Relaxed surfaces of Si13Ta20 (C2/c)

Miller indices refer to the conventional cell with roughly a = 48.3 Å, b = 6.6 Å, c = 6.5 Å, beta = 92.5°. A slab's termination, or an adsorbate's site, needn't be the most stable one. Unless it was free, the lattice is the bulk crystal's, which may come from another functional.

A (421) slab (104 Si and 160 Ta atoms), relaxed in r2SCAN:
264
Lattice="14.6189 0 0 -5.2756 25.0344 0 0 0 26.1647" pbc="T T F"
Si 3.166 10.632 7.433
Si 13.487 4.556 7.613
Si 7.083 10.807 7.581
Si 2.562 4.652 7.677
Ta 5.042 12.333 7.747
Si 3.095 17.526 7.719
Ta 5.74 17.543 7.721
Ta -4.475 23.252 7.722
Si 7.581 23.562 7.74
Si 3.849 23.486 7.776
Si -0.665 13.783 7.885
Si -0.617 17.318 7.922
Ta 0.651 6.398 8.058
Si 9.579 7.495 8.052
Si 5.84 14.755 8.071
Ta 10.925 0.301 8.245
Si 5.177 1.378 8.244
Ta 1.621 12.605 8.283
Ta 1.186 19.272 8.308
Si 10.17 20.496 8.325
Ta 11.984 6.491 8.461
Ta 7.024 7.01 8.513
Ta 11.477 13.11 8.453
Ta 7.61 0.366 8.627
Ta 2.647 0.59 8.626
Ta -0.693 11.008 8.598
Ta 5.122 9.257 8.713
Ta 9.531 4.885 8.763
Ta 7.976 13.176 8.827
Si 9.933 15.132 8.801
Ta -2.057 19.326 8.769
Ta 7.627 19.609 8.771
Ta 0.727 3.073 8.865
Ta 3.617 6.79 8.901
Si 3.504 14.064 8.935
Ta 10.024 17.817 8.922
Ta -0.195 23.791 8.911
Ta 1.256 15.696 9.022
Ta 5.698 22.004 9.045
Ta 13.909 0.579 9.071
Ta 1.778 9.179 9.059
Ta 12.033 3.065 9.201
Si -0.763 8.243 9.213
Si 9.791 11.293 9.208
Ta 4.21 19.57 9.167
Ta 11.359 9.134 9.295
Ta 7.568 16.23 9.275
Si 9.475 2.137 9.361
Ta 2.366 21.996 9.352
Ta 6.988 2.992 9.491
Si 5.45 5.133 9.5
Ta -2.17 15.733 9.543
Ta 8.066 9.383 9.583
Si -0.186 21.043 9.585
Ta -2.634 22.059 9.561
Ta 3.672 3.239 9.709
Si 6.261 11.369 9.738
Ta 4.319 16.295 9.794
Si 1.864 5.147 9.881
Ta 8.638 22.213 9.858
Ta 3.676 11.44 9.994
Si 2.402 17.983 10.029
Si -4.195 24.079 10.023
Si 6.06 18.093 10.143
Si 6.831 24.07 10.052
Ta -0.705 5.215 10.192
Si 12.038 11.404 10.307
Si 7.693 5.348 10.44
Si 1.146 11.39 10.363
Ta -0.164 18.1 10.445
Ta 4.259 24.144 10.364
Si 11.344 5.237 10.49
Ta -0.751 13.187 10.467
Ta 9.538 7.198 10.715
Si -2.784 18.05 10.741
Si 1.676 24.151 10.654
Si -1.91 24.275 10.725
Si 3.686 8.529 10.831
Ta 5.167 1.076 10.9
Ta 5.59 13.778 10.913
Si 8.352 18.147 10.852
Si 13.916 2.377 10.991
Ta 10.499 13.38 11.005
Si 8.163 14.541 10.989
Ta 10.098 20.033 11.002
Ta 6.121 7.334 11.108
Ta 1.219 7.383 11.135
Si -0.061 15.467 11.204
Si 4.248 21.315 11.15
Ta 1.755 1.235 11.299
Ta 11.436 1.261 11.316
Ta -0.701 9.918 11.401
Ta 8.12 11.796 11.419
Ta 2.216 13.881 11.424
Ta 1.798 20.171 11.47
Ta 6.695 20.176 11.483
Ta 9.501 3.779 11.553
Ta 3.714 5.643 11.555
Ta 12.44 7.462 11.569
Ta 8.059 1.334 11.747
Ta -0.141 22.685 11.75
Ta 10.094 16.342 11.791
Ta 8.645 24.573 11.792
Ta 5.637 10.059 11.88
Ta 10.477 10.07 11.862
Ta 4.228 18.442 11.889
Ta -1.637 20.269 11.899
Ta 6.108 3.95 12.016
Ta 1.257 3.918 12.064
Si -2.291 14.706 12.053
Si 8.061 8.905 12.215
Si 4.137 15.765 12.241
Ta 1.764 16.855 12.196
Ta 6.209 22.845 12.242
Ta 6.698 16.51 12.3
Ta -3.532 22.846 12.254
Si 3.706 2.78 12.391
Ta 2.222 10.175 12.364
Si 4.012 12.101 12.429
Ta 12.434 4.024 12.515
Si 0.416 12.12 12.528
Si -0.365 5.904 12.622
Si 8.659 21.691 12.575
Si 10.616 5.901 12.663
Ta 2.774 22.93 12.687
Ta -2.149 12.132 12.836
Ta -1.557 16.971 12.756
Si 4.567 24.823 12.817
Si -3.463 18.717 12.935
Si 0.97 24.821 12.854
Ta 8.063 6.008 12.969
Si 0.207 18.761 12.981
Si 6.277 12.186 13.184
Si 9.947 12.229 13.229
Ta -1.579 24.938 13.195
Si 1.917 6.123 13.348
Si 5.514 6.125 13.31
Ta 8.633 18.814 13.329
Ta 8.041 13.975 13.409
Si 1.144 0.011 13.502
Si 12.125 0.008 13.542
Ta 3.71 8.016 13.477
Ta 13.945 1.888 13.65
Si 12.444 9.255 13.59
Si 6.069 18.827 13.637
Si 2.472 18.845 13.735
Si 8.054 3.132 13.773
Ta 4.262 20.771 13.801
Ta 0.276 8.102 13.922
Ta 10.016 8.101 13.911
Ta -0.214 14.436 13.865
Si 2.347 15.182 13.923
Si -1.577 22.042 13.949
Ta 4.721 14.091 13.969
Ta 5.652 1.962 14.149
Ta 10.503 1.994 14.1
Si 8.775 16.24 14.111
Ta 8.121 10.678 14.266
Ta 2.256 12.504 14.275
Ta -3.993 20.876 14.302
Ta 0.848 20.887 14.285
Ta 3.701 4.578 14.418
Ta 12.459 6.373 14.373
Ta 6.626 8.261 14.415
Ta 11.01 14.605 14.374
Ta 8.046 0.269 14.61
Ta 2.259 2.132 14.612
Ta 8.664 23.484 14.596
Ta -0.21 10.77 14.682
Ta 4.687 10.775 14.695
Ta 4.269 17.065 14.74
Ta -1.636 19.151 14.746
Ta 0.324 4.651 14.848
Ta 7.186 21.028 14.764
Ta 10.005 4.677 14.866
Si 2.236 9.631 15.014
Si 6.546 15.479 14.96
Ta 5.266 23.563 15.03
Ta 0.363 23.612 15.057
Si 12.463 3.535 15.173
Ta 11.006 10.913 15.163
Si -1.679 16.405 15.176
Ta 10.604 17.567 15.159
Ta 6.593 4.836 15.265
Si -1.868 12.799 15.312
Ta 0.894 17.168 15.252
Si 2.799 22.417 15.334
Si 8.395 6.672 15.44
Si 9.268 12.896 15.423
Ta -3.054 23.748 15.45
Si 4.809 6.795 15.51
Si 4.067 0.564 15.725
Si 0.416 0.675 15.674
Ta 6.648 12.846 15.719
Ta 7.235 17.759 15.697
Ta 2.225 6.803 15.8
Si 5.339 19.556 15.801
Si 9.065 19.543 15.858
Ta 12.465 0.697 15.972
Si 0.424 12.854 16.022
Si -0.347 6.876 16.113
Si 10.679 6.867 16.142
Si 4.082 12.963 16.135
Ta 2.808 19.506 16.17
Si 9.896 0.765 16.284
Ta 12.466 8.733 16.307
Ta 2.165 14.651 16.371
Si 0.224 19.577 16.427
Ta 8.088 2.673 16.456
Ta 9.119 8.888 16.603
Si 6.67 9.903 16.579
Ta 8.654 15.214 16.622
Ta -1.581 21.563 16.582
Si 6.31 0.779 16.664
Ta 4.772 2.92 16.674
Si 2.284 3.775 16.803
Ta 4.118 8.95 16.813
Ta -1.084 14.716 16.89
Ta 9.744 21.812 16.87
Ta -0.273 2.847 16.963
Ta 2.274 11.376 16.998
Si -3.307 19.653 16.956
Si 7.247 22.704 16.952
Ta 12.47 5.333 17.094
Ta 0.787 8.942 17.12
Ta 5.228 15.25 17.143
Ta 4.707 21.768 17.106
Ta 11.079 13.129 17.243
Si 2.98 16.882 17.23
Ta 11.033 2.839 17.299
Ta 6.679 7.155 17.254
Ta -1.491 17.77 17.337
Ta 2.868 24.156 17.264
Ta 2.229 1.027 17.402
Ta -1.143 11.337 17.393
Ta 8.542 11.62 17.395
Si 11.17 15.814 17.363
Ta 9.113 5.322 17.539
Ta 4.15 5.546 17.538
Ta 1.363 21.689 17.452
Ta 7.178 19.938 17.566
Ta 9.626 17.837 17.712
Ta -0.54 23.936 17.652
Ta 9.119 24.455 17.704
Si 10.934 10.451 17.84
Si 6.583 4.534 17.921
Ta 0.834 5.61 17.92
Ta 5.299 11.674 17.857
Ta 4.863 18.341 17.882
Si 0.645 16.192 18.094
Si -3.095 23.451 18.113
Ta 5.833 24.548 18.107
Si 7.102 13.628 18.242
Si 7.15 17.164 18.28
Si -1.096 7.384 18.425
Si 2.635 7.461 18.388
Ta 10.96 7.694 18.442
Ta 0.745 13.403 18.444
Si 3.389 13.42 18.445
Ta 1.442 18.613 18.418
Si 9.198 1.26 18.487
Si 12.892 1.356 18.552
Si -0.598 20.14 18.583
Si 3.319 20.314 18.732

A (42-1) slab (104 Si and 160 Ta atoms), relaxed in r2SCAN:
264
Lattice="14.6189 0 0 3.4634 24.8207 0 0 0 26.1955" pbc="T T F"
Si 14.932 7.983 7.289
Si 4.122 8.046 7.54
Si 8.414 1.919 7.625
Si 4.72 1.958 7.552
Si 6.247 10.924 7.633
Si 12.59 20.654 7.724
Si 16.325 20.657 7.678
Ta 4.275 20.911 7.657
Si 6.075 14.738 7.799
Ta 8.659 14.966 7.839
Si 2.291 14.445 7.871
Si 11.057 5.123 8.005
Ta 2.172 6.265 8.001
Ta 6.517 0.16 8.096
Si 4.322 23.738 8.116
Si 12.805 11.982 8.154
Ta 13.473 6.177 8.35
Ta 2.117 9.483 8.343
Ta 4.265 12.717 8.324
Ta 14.422 18.844 8.287
Ta 8.484 5.704 8.401
Si 10.927 10.325 8.447
Si 8.66 17.715 8.354
Ta 3.24 0.071 8.52
Ta 11.023 7.756 8.508
Ta 16.356 24.381 8.544
Ta 0.775 1.624 8.678
Ta 6.553 3.511 8.724
Ta 10.326 12.838 8.716
Ta 6.089 18.609 8.677
Ta 11.072 18.801 8.692
Ta 13.42 9.515 8.792
Ta 15.35 12.512 8.83
Ta 5.104 6.008 8.851
Ta 8.543 20.397 8.868
Ta 14.412 22.206 8.898
Ta 12.84 14.426 9
Ta 4.106 16.141 9.027
Ta 12.925 24.647 8.964
Ta 3.301 3.562 9.054
Si 0.729 4.418 9.088
Ta 7.228 12.705 9.143
Ta 2.74 18.645 9.124
Ta 8.445 10.063 9.193
Ta 11.137 22.246 9.228
Ta 12.86 3.619 9.336
Si 6.923 7.768 9.253
Si 8.575 23.192 9.329
Si 11.328 1.477 9.45
Ta 15.505 16.152 9.359
Ta 6.116 22.198 9.423
Ta 9.553 3.373 9.582
Ta 5.117 9.733 9.603
Si 12.949 17.152 9.57
Ta 10.493 16.149 9.677
Si 3.342 7.715 9.773
Ta 17.397 22.068 9.76
Si 7.714 1.515 9.85
Si 2.855 11.306 9.907
Ta 7.102 16.067 9.922
Ta 15.385 7.652 9.973
Si 4.546 20.213 10
Si 15.569 20.228 10.023
Si 5.331 14.204 10.097
Ta 5.147 1.454 10.169
Si 9.123 7.497 10.152
Si 8.894 14.228 10.245
Si 12.842 7.566 10.332
Si 15.226 10.334 10.297
Ta 12.993 20.134 10.348
Si 13.563 1.32 10.403
Si 2.578 1.453 10.449
Ta 2.738 14.077 10.486
Ta 11.032 5.659 10.638
Si 10.41 20.157 10.637
Si 14.739 14.054 10.696
Si 6.824 20.045 10.713
Si 5.166 4.348 10.845
Ta 4.248 24.322 10.766
Si 11.191 13.863 10.892
Ta 2.664 5.458 11.012
Ta 7.602 5.565 11.019
Ta 13.03 11.903 10.962
Ta 8.623 18.237 10.993
Si 13.001 23.03 10.998
Ta 10.912 9.07 11.093
Si 6.99 11.165 11.111
Si 2.75 16.933 11.149
Ta 10.525 24.174 11.213
Ta 15.437 24.218 11.174
Ta 0.739 2.965 11.425
Ta 5.215 7.254 11.431
Ta 5.187 18.099 11.395
Ta 14.901 18.068 11.409
Ta 9.571 1.104 11.547
Ta 13.929 5.422 11.478
Ta 9.518 11.8 11.521
Ta 4.624 12.164 11.523
Ta 8.597 21.693 11.625
Ta 7.135 24.122 11.66
Ta 7.605 8.83 11.794
Ta 2.634 9.301 11.844
Ta 12.934 15.58 11.788
Ta 17.379 19.809 11.797
Ta 11.97 2.813 11.896
Ta 11.497 18.009 11.882
Ta 7.115 2.864 11.962
Ta 15.941 12.054 12.008
Ta 7.101 13.726 11.951
Ta 14.95 21.55 12.144
Si 9.535 4.019 12.181
Ta 5.203 21.555 12.151
Ta 13.921 9.203 12.324
Si 5.225 9.86 12.263
Ta 4.712 15.446 12.32
Ta 3.668 2.786 12.413
Si 1.087 7.097 12.419
Ta 9.572 15.44 12.4
Si 17.375 22.737 12.397
Si 12.122 7.131 12.526
Si 5.484 0.918 12.628
Si 7.146 16.635 12.605
Ta 11.513 21.485 12.582
Si 1.847 0.911 12.656
Ta 15.857 15.373 12.726
Ta 9.566 6.98 12.797
Si 13.302 19.617 12.837
Si 11.627 10.718 12.873
Si 14.022 13.535 12.943
Si 9.687 19.635 12.878
Ta 13.92 0.814 12.966
Si 3.352 6.81 13.13
Si 3.092 13.544 13.066
Ta 7.143 19.541 13.23
Si 11.376 0.719 13.318
Si 7.04 6.82 13.252
Si 9.436 9.636 13.323
Si 7.761 0.737 13.359
Ta 11.497 13.374 13.399
Ta 5.206 4.981 13.47
Si 4.596 19.444 13.54
Si 13.917 3.719 13.591
Si 15.579 19.437 13.567
Ta 13.014 23.69 13.613
Si 8.941 13.223 13.669
Ta 11.491 4.915 13.796
Si 5.357 13.258 13.776
Ta 2.776 17.569 13.783
Si 7.151 22.439 13.799
Ta 1.732 4.908 13.876
Si 15.838 10.495 13.932
Ta 7.141 11.151 13.872
Si 11.528 16.335 14.014
Ta 4.705 23.62 14.045
Ta 9.576 23.625 14.051
Ta 13.961 6.629 14.244
Ta 5.122 8.301 14.188
Ta 13.948 17.491 14.233
Ta 9.566 2.345 14.314
Ta 9.093 17.541 14.3
Ta 3.684 0.546 14.399
Ta 8.129 4.775 14.408
Ta 3.81 11.053 14.352
Ta 13.458 11.524 14.401
Ta 17.391 21.053 14.535
Ta 11.492 19.251 14.648
Ta 15.93 23.482 14.571
Ta 1.819 8.191 14.672
Ta 11.545 8.554 14.675
Ta 7.134 14.933 14.718
Ta 1.257 2.256 14.801
Ta 6.162 2.287 14.786
Ta 15.848 13.101 14.764
Ta 5.705 17.389 14.771
Si 3.694 3.421 15.046
Ta 9.089 20.957 15.022
Ta 14.001 21.002 14.982
Si 14.073 9.19 15.085
Ta 10.151 11.285 15.103
Ta 12.44 2.117 15.202
Ta 8.033 8.452 15.233
Ta 13.461 14.79 15.176
Ta 3.78 14.896 15.183
Si 11.526 22.145 15.198
Si 9.872 6.492 15.303
Si 15.896 16.007 15.351
Ta 5.659 20.853 15.43
Si 14.239 0.31 15.483
Si 6.324 6.3 15.499
Si 10.652 0.197 15.559
Ta 10.031 14.695 15.557
Ta 3.706 6.277 15.709
Si 3.866 18.902 15.746
Ta 8.07 0.22 15.848
Si 7.499 19.034 15.793
Si 5.836 10.021 15.898
Si 8.221 12.788 15.864
Si 12.169 6.127 15.95
Si 11.94 12.858 16.044
Ta 15.916 18.9 16.027
Si 1.113 6.15 16.098
Si 1.898 0.142 16.195
Si 5.493 0.126 16.173
Ta 5.678 12.703 16.223
Ta 13.96 4.287 16.274
Si 3.589 9.048 16.289
Si 13.349 18.84 16.345
Si 3.102 12.64 16.423
Ta 7.13 23.107 16.436
Ta 10.57 4.206 16.518
Si 8.114 3.202 16.625
Ta 15.946 10.621 16.592
Ta 11.51 16.982 16.614
Si 9.734 18.877 16.746
Ta 5.557 4.203 16.836
Ta 3.791 22.977 16.773
Si 14.139 12.586 16.942
Ta 8.203 16.736 16.859
Si 15.951 21.983 16.867
Ta 12.618 10.291 17.003
Ta 13.389 22.929 16.967
Ta 3.704 1.71 17.071
Ta 13.835 7.649 17.053
Si 5.715 15.937 17.108
Ta 3.143 16.792 17.141
Ta 2.338 4.213 17.169
Ta 8.223 5.929 17.195
Ta 11.602 20.528 17.232
Ta 15.958 14.347 17.344
Ta 10.114 22.969 17.298
Ta 15.983 24.779 17.328
Ta 5.713 7.843 17.365
Ta 7.643 10.84 17.403
Ta 9.991 1.553 17.504
Ta 0.354 1.746 17.518
Ta 10.737 7.517 17.479
Ta 14.51 16.843 17.472
Ta 5.669 18.731 17.518
Si 10.136 10.03 17.748
Ta 10.04 12.599 17.688
Ta 3.204 20.284 17.676
Ta 8.17 20.794 17.652
Si 12.403 2.639 17.842
Ta 7.59 14.178 17.846
Ta 12.579 14.65 17.795
Ta 6.641 1.51 17.908
Ta 2.179 7.638 17.871
Ta 4.327 10.871 17.852
Si 8.258 8.373 18.041
Ta 14.546 20.194 18.099
Si 5.585 21.437 18.08
Ta 4.272 14.09 18.194
Si 10.006 15.231 18.191
Si 4.153 5.91 18.324
Ta 12.404 5.388 18.357
Si 14.988 5.616 18.396
Ta 5.632 24.265 18.539
Si 8.201 24.519 18.518
Si 11.937 24.521 18.472
Si 14.815 9.431 18.562
Si 12.648 18.435 18.57
Si 16.343 18.396 18.643
Si 2.322 12.309 18.655
Si 6.131 12.372 18.907

A (312) slab (104 Si and 160 Ta atoms), relaxed in r2SCAN:
264
Lattice="14.6493 0 0 -6.2997 24.7965 0 0 0 26.4909" pbc="T T F"
Si 5.634 14.288 7.418
Si 4.634 7.844 7.553
Si 9.088 1.716 7.723
Si 12.832 1.677 7.681
Ta 0.743 1.97 7.653
Si 11.398 10.575 7.803
Si 0.613 14.258 7.932
Ta 3.21 14.649 7.856
Si -3.781 20.348 7.938
Si 7.171 20.437 7.853
Si -3.041 14.376 8.013
Si 0.822 4.763 8.128
Ta 6.434 5.927 8.189
Si -1.164 23.61 8.331
Ta 4.598 24.701 8.281
Si 7.765 11.48 8.407
Si 3.265 17.402 8.436
Ta 8.957 18.629 8.388
Ta -1.312 12.343 8.507
Ta 12.91 5.496 8.564
Ta 3.224 5.908 8.574
Ta 6.462 9.324 8.625
Ta 0.725 7.46 8.674
Si 0.658 10.16 8.728
Ta -3.69 24.435 8.671
Ta 1.265 24.647 8.667
Ta 5.657 18.563 8.824
Ta 5.032 1.449 8.873
Ta 10.922 3.256 8.935
Ta 10.085 12.486 8.868
Ta 0.675 18.016 8.86
Ta 9.422 5.562 8.977
Ta 5.186 12.13 9.006
Ta 7.537 14.078 9.047
Ta 3.207 20.127 9.007
Ta 9.02 21.974 9.033
Ta -1.614 9.124 9.07
Ta 7.575 24.467 9.11
Ta 7.639 3.303 9.228
Ta -1.232 15.825 9.214
Ta 3.205 9.558 9.307
Ta 1.919 12.355 9.264
Ta -2.728 18.28 9.282
Ta 2.596 3.225 9.436
Si 5.05 4.186 9.388
Ta 5.702 21.996 9.364
Si 11.194 7.364 9.474
Ta 10.131 15.888 9.533
Si 3.142 22.922 9.479
Si 7.856 7.462 9.578
Ta 5.126 15.844 9.614
Ta 9.537 9.63 9.688
Si 7.567 16.883 9.684
Ta 0.652 22.082 9.661
Ta -0.747 3.102 9.758
Si -0.882 19.947 9.774
Ta -2.672 21.842 9.89
Si 1.029 1.237 9.985
Si 12.079 1.255 10.018
Si 11.835 11.023 10.147
Ta 1.703 15.709 10.074
Ta 5.161 7.321 10.169
Si -0.066 13.754 10.234
Si 3.592 13.918 10.229
Si -4.494 19.961 10.158
Ta 9.495 1.183 10.344
Si -1.178 7.094 10.478
Si 2.573 7.323 10.471
Ta 7.581 19.908 10.468
Si 6.907 1.207 10.627
Ta -2.663 13.763 10.615
Si 3.314 1.079 10.709
Si 5.35 10.01 10.665
Si 1.358 19.772 10.713
Ta 0.742 5.34 10.781
Si 5.004 19.9 10.776
Si 9.327 13.766 10.881
Si 9.479 4.054 11.041
Si 5.889 13.673 10.97
Ta -1.181 24.06 10.967
Ta 3.203 17.958 11.073
Si 7.581 22.774 11.125
Ta 11.905 5.23 11.214
Ta 7.015 5.262 11.197
Ta 7.618 11.531 11.177
Si 1.898 10.804 11.33
Si -2.664 16.639 11.304
Ta 0.603 8.692 11.359
Ta -4.603 23.919 11.374
Ta 5.094 23.899 11.391
Ta 9.518 6.967 11.546
Ta -0.228 17.833 11.482
Ta 9.509 17.795 11.514
Ta -0.703 11.477 11.637
Ta 5.086 2.72 11.664
Ta 3.643 5.142 11.684
Ta 13.891 0.834 11.783
Ta 4.142 11.866 11.756
Ta 3.155 21.4 11.754
Ta 1.716 23.843 11.828
Ta 7.129 8.553 11.874
Ta 11.912 8.913 11.94
Ta 7.587 15.343 11.933
Ta -2.636 19.552 11.858
Ta 1.754 13.439 12.026
Ta 6.099 17.742 11.966
Ta 10.552 11.782 12.144
Ta 1.684 2.576 12.153
Ta 11.458 2.577 12.152
Ta -0.235 21.253 12.227
Si 9.321 9.625 12.269
Ta -5.105 21.291 12.274
Si -0.765 3.757 12.393
Ta -0.678 15.139 12.391
Ta 4.186 15.188 12.42
Ta 3.646 8.894 12.471
Si -2.649 22.441 12.548
Ta 8.004 2.512 12.598
Si 1.83 6.727 12.63
Si 5.379 6.805 12.672
Si 1.733 16.348 12.678
Ta 6.091 21.208 12.733
Si 9.801 0.642 12.826
Si 6.191 0.645 12.86
Ta 10.469 15.071 12.863
Si 7.918 19.347 12.934
Ta -0.758 6.659 12.994
Si 5.956 10.445 13.034
Si 4.269 19.346 12.975
Si 8.627 13.174 13.139
Si -2.291 13.27 13.11
Ta 3.64 0.55 13.214
Ta 1.715 19.254 13.277
Si 7.646 6.534 13.381
Si 11.377 6.63 13.352
Si 1.086 0.458 13.515
Si -0.601 9.358 13.457
Ta 6.113 13.145 13.497
Si 12.086 0.457 13.557
Ta 9.536 4.733 13.628
Si -0.836 19.158 13.631
Si -4.446 19.161 13.665
Si 3.622 3.456 13.813
Si -0.024 12.999 13.819
Ta 7.613 23.392 13.758
Si 3.525 13.077 13.861
Ta -2.649 17.292 13.893
Si 1.704 22.159 13.943
Ta 1.709 10.909 14.02
Ta 1.169 4.616 14.071
Ta 6.033 4.665 14.1
Si 6.12 16.046 14.098
Si 10.683 10.178 14.222
Ta 4.16 23.309 14.217
Ta 9.452 8.022 14.347
Ta 3.671 17.227 14.337
Ta 8.547 17.227 14.339
Ta -0.709 23.347 14.264
Ta 13.906 2.061 14.525
Ta 3.602 6.364 14.465
Ta 7.991 0.251 14.633
Ta 12.417 4.46 14.558
Ta 8.093 10.891 14.551
Ta -1.774 11.251 14.617
Ta 1.213 7.937 14.735
Ta 6.113 18.97 14.708
Ta -2.661 20.757 14.662
Ta -4.1 23.2 14.737
Ta 1.712 14.661 14.807
Ta 0.269 17.083 14.827
Ta 6.058 8.327 14.854
Ta 10.486 12.837 14.945
Ta 5.583 1.971 15.009
Ta 10.496 2.009 14.977
Ta 4.752 11.111 15.132
Ta 3.659 20.681 15.117
Ta 8.61 20.701 15.1
Si 8.019 3.165 15.186
Si 3.457 9 15.161
Ta 12.387 8.272 15.314
Ta -1.66 14.542 15.294
Ta 8.099 14.573 15.277
Ta 2.152 1.845 15.418
Si 6.124 21.826 15.365
Si -0.534 6.131 15.521
Si 10.525 15.75 15.45
Ta 0.236 20.54 15.523
Si 10.677 6.037 15.609
Ta 4.613 14.463 15.71
Si -5.949 24.7 15.715
Si 3.997 0.031 15.778
Si 0.005 9.794 15.826
Si 2.041 18.724 15.781
Ta 8.018 6.041 15.876
Si -1.551 18.597 15.864
Si 2.782 12.481 16.02
Si 6.533 12.71 16.013
Ta 6.123 24.693 16.023
Ta -4.14 18.62 16.147
Si 1.763 5.885 16.262
Si 5.421 6.049 16.257
Si 8.17 8.781 16.344
Ta 0.195 12.483 16.322
Si 3.549 24.639 16.333
Ta 3.652 4.095 16.416
Si 7.926 18.549 16.473
Si 4.326 18.567 16.506
Ta 1.727 22.758 16.601
Ta 6.103 16.702 16.733
Si -0.062 24.653 16.717
Si 12.437 2.921 16.807
Ta 10.468 10.174 16.803
Ta -1.596 22.518 16.83
Ta 0.229 3.959 16.877
Si -2.501 12.341 16.913
Ta 9.874 3.916 16.958
Si 8.81 12.439 17.017
Si -4.087 21.678 17.012
Si 0.305 15.617 17.103
Ta 2.759 16.579 17.055
Ta 8.003 22.604 17.127
Ta 8.083 1.523 17.209
Ta 3.436 7.449 17.227
Ta 2.15 10.246 17.184
Ta 6.587 3.979 17.277
Ta -2.284 16.5 17.263
Ta 12.468 5.726 17.443
Ta 6.969 10.68 17.42
Ta 6.13 20.133 17.38
Ta 0.169 7.674 17.485
Ta 10.583 14.242 17.513
Ta 4.685 22.626 17.457
Ta -4.152 24.473 17.484
Ta 4.68 1.787 17.631
Ta 9.919 7.318 17.622
Ta 9.082 16.547 17.556
Ta 0.323 18.355 17.618
Ta -0.302 1.241 17.667
Si 4.697 9.644 17.762
Ta 4.63 12.343 17.817
Ta -2.21 19.954 17.824
Ta 2.745 20.166 17.82
Ta -1.107 10.48 17.866
Ta 2.131 13.895 17.917
Ta 7.094 14.307 17.927
Ta 6.668 7.46 17.984
Ta 11.047 1.174 18.103
Si 2.09 2.402 18.054
Si 12.239 8.323 18.084
Ta 9.107 19.899 18.21
Si 0.22 20.99 18.16
Ta -1.079 13.877 18.302
Si 4.533 15.041 18.363
Si 8.396 5.428 18.478
Ta 2.145 5.154 18.634
Si 4.742 5.546 18.559
Si 6.534 24.163 18.638
Si 2.836 24.253 18.553
Si 8.607 9.228 18.688
Ta 4.612 17.834 18.837
Si -3.733 18.088 18.768
Si 7.172 18.127 18.81
Si 0.722 11.959 18.938
Si -0.279 5.515 19.073
